Relaxed structures from a DFT study of MoF6 adsorbed on amorphous InGaZnO4 with 6.9 OH per nm²

They can include metastable forms and reference structures, such as a clean host or a free molecule. Learned potentials proposed many of the starting structures, and made any amorphous part.

A slab (F6Ga12H14In12MoO55Zn12), relaxed in r2SCAN+rVV10 with the first 49 atoms held:
112
Lattice="10.829 0 0 0.3179 10.7511 0 0 0 33" pbc="T T F"
H 6.159 1.301 5.038
H 9.985 6.903 5
O 6.706 1.677 5.732
H 1.831 8.44 5.737
O 10.09 6.826 5.95
H 6.772 5.285 6.134
O 8.868 9.608 6.05
O 2.513 8.651 6.381
H 3.297 10.146 6.561
Zn 3.717 7.121 6.902
Zn 6.086 3.032 7.03
O 6.423 4.947 6.963
O 2.601 5.678 7.016
In 7.698 0.346 7.124
Zn 0.766 6.134 7.088
Ga 9.493 8.29 7.071
O 3.888 10.652 7.162
O 5.386 7.717 7.442
O 4.489 2.702 8.114
O 0.259 7.92 8.051
O 1.716 3.176 8.243
Zn 1.709 9.127 8.236
Ga 4.83 9.322 8.173
O 7.258 2.042 8.269
In 2.622 1.39 8.402
H 9.552 5.044 8.396
O 10.501 5.272 8.447
O 8.415 7.617 8.45
O 6.345 10.305 8.376
In 3.377 4.463 8.578
In 6.727 6.307 8.645
O 9.246 10.389 8.787
O 0.994 0.127 8.881
O 3.435 8.629 9.243
In 5.629 1.426 9.6
O 8.09 4.944 9.619
O 4.987 5.459 9.582
Ga 10.218 0.599 9.681
O 9.913 2.411 9.734
Zn 8.079 2.971 9.749
In 10.23 7.105 9.838
In 7.68 9.351 9.783
In 0.573 3.853 9.89
O 3.678 0.929 10.12
O 2.184 5.177 10.183
Zn 4.381 7.154 10.381
O 6.287 7.765 10.385
O 6.467 2.804 10.964
Zn 2.419 8.977 10.968
O 0.572 8.492 10.911
O 6.581 0.088 10.966
O 1.538 2.362 11.232
O 10.412 5.529 11.211
Zn 5.688 4.595 11.271
Ga 8.682 4.981 11.432
O 8.786 8.317 11.358
O 10.005 0.344 11.535
Ga 2.913 1.226 11.838
O 3.264 7.334 11.882
Ga 10.238 9.33 12.068
O 8.9 3.291 12.166
O 7.167 5.706 12.188
Ga 7.176 7.552 12.167
In 2.272 5.437 12.27
O 2.974 10.17 12.317
In 6.496 1.298 12.574
In 10.749 2.189 12.551
O 4.236 4.639 12.602
O 4.399 1.702 12.893
Zn 4.07 8.605 13.105
O 5.929 8.607 13.112
O 1.013 4.069 13.552
O 1.485 1.299 13.738
Ga 4.724 3.326 13.744
O 1.271 6.638 13.793
O 10.698 9.634 13.848
O 7.404 0.064 13.984
O 6.56 2.975 13.994
Ga 8.35 3.394 13.965
O 8.216 7.826 13.996
Zn 1.847 10.187 14.004
H 1.884 7.247 14.261
O 9.617 2.135 14.44
O 9.139 4.975 14.406
Ga 7.042 9.194 14.441
Zn 9.187 0.336 14.659
Ga 0.178 5.38 14.718
O 2.904 8.646 14.663
In 1.628 2.685 15.214
Ga 8.425 6.468 15.239
O 3.681 3.423 15.283
Zn 10.623 8.494 15.392
H 3.246 8.781 15.557
O 10.184 6.775 15.841
H 4.138 3.138 16.082
O 0.919 4.404 16.187
O 7.019 6.021 16.238
F 2.705 0.994 16.266
O 6.824 9.123 16.264
O 1.15 9.749 16.277
O 9.295 9.976 16.416
H 6.618 6.805 16.628
H 6.073 9.6 16.636
H 8.339 9.727 16.611
F 0.481 1.528 16.664
H 0.423 4.374 17.011
H 9.766 10.316 17.225
F 3.51 9.785 17.365
Mo 1.846 10.712 17.565
F 10.554 0.027 18.309
F 2.018 1.39 18.67
F 1.901 9.568 19.008

A slab (F6Ga12H14In12MoO55Zn12), relaxed in r2SCAN+rVV10 with the first 49 atoms held:
112
Lattice="10.829 0 0 0.3179 10.7511 0 0 0 33" pbc="T T F"
H 6.159 1.301 5.038
H 9.985 6.903 5
O 6.706 1.677 5.732
H 1.831 8.44 5.737
O 10.09 6.826 5.95
H 6.772 5.285 6.134
O 8.868 9.608 6.05
O 2.513 8.651 6.381
H 3.297 10.146 6.561
Zn 3.717 7.121 6.902
Zn 6.086 3.032 7.03
O 6.423 4.947 6.963
O 2.601 5.678 7.016
In 7.698 0.346 7.124
Zn 0.766 6.134 7.088
Ga 9.493 8.29 7.071
O 3.888 10.652 7.162
O 5.386 7.717 7.442
O 4.489 2.702 8.114
O 0.259 7.92 8.051
O 1.716 3.176 8.243
Zn 1.709 9.127 8.236
Ga 4.83 9.322 8.173
O 7.258 2.042 8.269
In 2.622 1.39 8.402
H 9.552 5.044 8.396
O 10.501 5.272 8.447
O 8.415 7.617 8.45
O 6.345 10.305 8.376
In 3.377 4.463 8.578
In 6.727 6.307 8.645
O 9.246 10.389 8.787
O 0.994 0.127 8.881
O 3.435 8.629 9.243
In 5.629 1.426 9.6
O 8.09 4.944 9.619
O 4.987 5.459 9.582
Ga 10.218 0.599 9.681
O 9.913 2.411 9.734
Zn 8.079 2.971 9.749
In 10.23 7.105 9.838
In 7.68 9.351 9.783
In 0.573 3.853 9.89
O 3.678 0.929 10.12
O 2.184 5.177 10.183
Zn 4.381 7.154 10.381
O 6.287 7.765 10.385
O 6.467 2.804 10.964
Zn 2.419 8.977 10.968
O 0.562 8.512 10.871
O 6.567 0.064 10.974
O 1.55 2.343 11.107
O 10.407 5.549 11.21
Zn 5.661 4.553 11.273
Ga 8.687 4.984 11.425
O 9.964 0.337 11.521
O 8.761 8.317 11.453
Ga 2.913 1.191 11.883
O 3.272 7.298 11.904
Ga 7.108 7.558 12.057
Ga 10.279 9.333 12.085
O 8.95 3.323 12.193
O 7.209 5.732 12.23
In 2.289 5.429 12.284
O 3.08 10.098 12.318
In 10.777 2.153 12.44
In 6.497 1.204 12.625
O 4.297 4.664 12.679
O 4.446 1.736 12.897
O 5.971 8.415 13.194
Zn 4.055 8.588 13.185
O 1.63 1.291 13.457
O 0.989 4.033 13.456
Ga 4.836 3.328 13.815
O 10.747 9.532 13.844
O 1.132 6.59 13.858
O 6.669 2.848 14.003
Ga 8.442 3.326 13.987
O 7.771 10.67 14.019
H 5.66 5.877 14.145
Zn 1.838 10.25 14.233
O 9.752 2.087 14.419
H 1.678 7.24 14.357
O 9.086 4.976 14.568
Ga 6.914 9.162 14.609
Ga 10.978 5.226 14.684
O 8.215 7.796 14.652
O 2.837 8.618 14.727
Zn 9.209 0.306 14.764
O 6.027 5.506 14.959
In 1.62 2.531 15.09
Ga 7.717 6.113 15.191
O 3.678 3.229 15.284
Zn 10.01 8.386 15.253
H 3.351 8.723 15.54
H 3.797 3.947 15.917
O 5.644 9.224 15.877
O 1.469 0.649 15.99
O 0.913 4.224 16.1
O 10.42 6.712 16.224
O 10.002 10.027 16.327
H 0.755 0.422 16.6
H 5.922 9.535 16.742
H 0.358 4.197 16.904
F 7.974 5.926 16.996
H 9.472 9.923 17.124
F 8.692 8.062 17.624
F 9.811 4.672 17.751
Mo 9.872 6.585 17.96
F 0.659 5.954 18.645
F 10.749 8.085 18.634
F 8.822 6.279 19.44

A slab (F6Ga12H14In12MoO55Zn12), relaxed in r2SCAN+rVV10 with the first 49 atoms held:
112
Lattice="10.829 0 0 0.3179 10.7511 0 0 0 33" pbc="T T F"
H 6.159 1.301 5.038
H 9.985 6.903 5
O 6.706 1.677 5.732
H 1.831 8.44 5.737
O 10.09 6.826 5.95
H 6.772 5.285 6.134
O 8.868 9.608 6.05
O 2.513 8.651 6.381
H 3.297 10.146 6.561
Zn 3.717 7.121 6.902
Zn 6.086 3.032 7.03
O 6.423 4.947 6.963
O 2.601 5.678 7.016
In 7.698 0.346 7.124
Zn 0.766 6.134 7.088
Ga 9.493 8.29 7.071
O 3.888 10.652 7.162
O 5.386 7.717 7.442
O 4.489 2.702 8.114
O 0.259 7.92 8.051
O 1.716 3.176 8.243
Zn 1.709 9.127 8.236
Ga 4.83 9.322 8.173
O 7.258 2.042 8.269
In 2.622 1.39 8.402
H 9.552 5.044 8.396
O 10.501 5.272 8.447
O 8.415 7.617 8.45
O 6.345 10.305 8.376
In 3.377 4.463 8.578
In 6.727 6.307 8.645
O 9.246 10.389 8.787
O 0.994 0.127 8.881
O 3.435 8.629 9.243
In 5.629 1.426 9.6
O 8.09 4.944 9.619
O 4.987 5.459 9.582
Ga 10.218 0.599 9.681
O 9.913 2.411 9.734
Zn 8.079 2.971 9.749
In 10.23 7.105 9.838
In 7.68 9.351 9.783
In 0.573 3.853 9.89
O 3.678 0.929 10.12
O 2.184 5.177 10.183
Zn 4.381 7.154 10.381
O 6.287 7.765 10.385
O 6.467 2.804 10.964
Zn 2.419 8.977 10.968
O 0.575 8.482 10.918
O 6.598 0.095 10.96
O 1.547 2.363 11.194
O 10.393 5.518 11.207
Zn 5.675 4.593 11.279
Ga 8.667 4.969 11.441
O 8.786 8.32 11.355
O 10.032 0.333 11.549
Ga 2.922 1.236 11.846
O 3.28 7.335 11.892
Ga 10.244 9.311 12.087
O 8.892 3.262 12.175
O 7.148 5.705 12.178
Ga 7.155 7.558 12.164
In 2.282 5.443 12.262
O 2.963 10.179 12.309
In 10.764 2.201 12.513
In 6.534 1.308 12.563
O 4.236 4.62 12.63
O 4.435 1.684 12.881
Zn 4.032 8.627 13.141
O 5.897 8.653 13.094
O 0.954 4.094 13.504
O 1.607 1.379 13.672
O 1.232 6.651 13.725
Ga 4.734 3.287 13.757
O 8.169 7.828 13.946
O 10.716 9.602 13.876
O 7.483 0.085 13.962
O 6.58 2.961 14.012
Ga 8.372 3.365 13.981
Zn 1.821 10.259 13.989
H 1.808 7.306 14.184
O 9.089 4.985 14.368
Ga 7.049 9.237 14.39
O 9.705 2.159 14.484
O 2.759 8.646 14.634
Zn 9.266 0.336 14.679
Ga 10.949 5.432 14.65
In 1.539 2.739 15.163
Ga 8.373 6.482 15.198
O 3.656 3.25 15.277
Zn 10.69 8.5 15.468
H 3.052 8.797 15.541
O 10.12 6.777 15.793
F 0.563 0.328 15.907
H 3.914 3.81 16.016
O 0.91 4.493 16.114
O 6.946 6.083 16.196
O 6.805 9.167 16.217
O 9.271 9.931 16.417
H 6.572 6.891 16.565
H 6.109 9.738 16.562
H 8.301 9.68 16.566
F 3.249 10.535 16.554
F 1.155 8.959 16.886
H 0.511 4.557 16.986
F 1.623 1.979 17.157
H 9.684 10.285 17.236
Mo 1.417 0.009 17.766
O 10.647 0.159 18.297
F 2.38 9.384 18.815
F 2.267 0.94 19.114

A slab (F6Ga12H14In12MoO55Zn12), relaxed in r2SCAN+rVV10 with the first 49 atoms held:
112
Lattice="10.829 0 0 0.3179 10.7511 0 0 0 33" pbc="T T F"
H 6.159 1.301 5.038
H 9.985 6.903 5
O 6.706 1.677 5.732
H 1.831 8.44 5.737
O 10.09 6.826 5.95
H 6.772 5.285 6.134
O 8.868 9.608 6.05
O 2.513 8.651 6.381
H 3.297 10.146 6.561
Zn 3.717 7.121 6.902
Zn 6.086 3.032 7.03
O 6.423 4.947 6.963
O 2.601 5.678 7.016
In 7.698 0.346 7.124
Zn 0.766 6.134 7.088
Ga 9.493 8.29 7.071
O 3.888 10.652 7.162
O 5.386 7.717 7.442
O 4.489 2.702 8.114
O 0.259 7.92 8.051
O 1.716 3.176 8.243
Zn 1.709 9.127 8.236
Ga 4.83 9.322 8.173
O 7.258 2.042 8.269
In 2.622 1.39 8.402
H 9.552 5.044 8.396
O 10.501 5.272 8.447
O 8.415 7.617 8.45
O 6.345 10.305 8.376
In 3.377 4.463 8.578
In 6.727 6.307 8.645
O 9.246 10.389 8.787
O 0.994 0.127 8.881
O 3.435 8.629 9.243
In 5.629 1.426 9.6
O 8.09 4.944 9.619
O 4.987 5.459 9.582
Ga 10.218 0.599 9.681
O 9.913 2.411 9.734
Zn 8.079 2.971 9.749
In 10.23 7.105 9.838
In 7.68 9.351 9.783
In 0.573 3.853 9.89
O 3.678 0.929 10.12
O 2.184 5.177 10.183
Zn 4.381 7.154 10.381
O 6.287 7.765 10.385
O 6.467 2.804 10.964
Zn 2.419 8.977 10.968
O 0.571 8.492 10.921
O 6.582 0.085 10.967
O 1.538 2.357 11.218
O 10.41 5.532 11.208
Zn 5.679 4.591 11.271
Ga 8.677 4.993 11.427
O 8.788 8.331 11.373
O 10.015 0.34 11.542
Ga 2.911 1.221 11.84
O 3.259 7.322 11.877
O 8.89 3.295 12.129
Ga 10.255 9.333 12.095
O 7.156 5.711 12.182
Ga 7.172 7.558 12.163
In 2.255 5.431 12.266
O 2.99 10.161 12.322
In 10.749 2.195 12.539
In 6.508 1.292 12.575
O 4.22 4.628 12.597
O 4.409 1.683 12.882
Zn 4.061 8.579 13.114
O 5.923 8.611 13.118
O 0.991 4.053 13.548
O 1.528 1.325 13.715
Ga 4.708 3.307 13.729
O 1.188 6.625 13.736
Ga 8.322 3.398 13.92
O 10.742 9.65 13.89
O 7.44 0.078 13.999
O 6.542 2.971 13.991
O 8.221 7.831 13.996
Zn 1.897 10.213 14.035
H 1.805 7.254 14.186
O 9.591 2.155 14.391
O 9.092 4.985 14.357
Ga 7.059 9.21 14.421
O 2.794 8.535 14.603
Zn 9.232 0.354 14.719
Ga 10.958 5.359 14.683
In 1.589 2.668 15.225
Ga 8.398 6.46 15.232
O 3.647 3.368 15.253
Zn 10.619 8.43 15.347
H 3.061 8.633 15.522
O 10.156 6.729 15.844
F 2.571 0.093 16.037
H 4.082 3.209 16.097
O 0.816 4.358 16.161
O 6.983 6.057 16.24
O 6.796 9.122 16.246
F 0.238 1.11 16.269
O 9.284 9.876 16.395
H 6.588 6.864 16.589
F 1.146 9.33 16.603
H 8.323 9.627 16.574
H 6.136 9.729 16.596
H 0.408 4.424 17.029
H 9.766 10.098 17.227
F 2.309 2.012 17.27
Mo 1.461 0.226 17.685
O 2.903 10.007 18.432
F 10.906 10.409 18.373
F 1.195 1.314 19.161
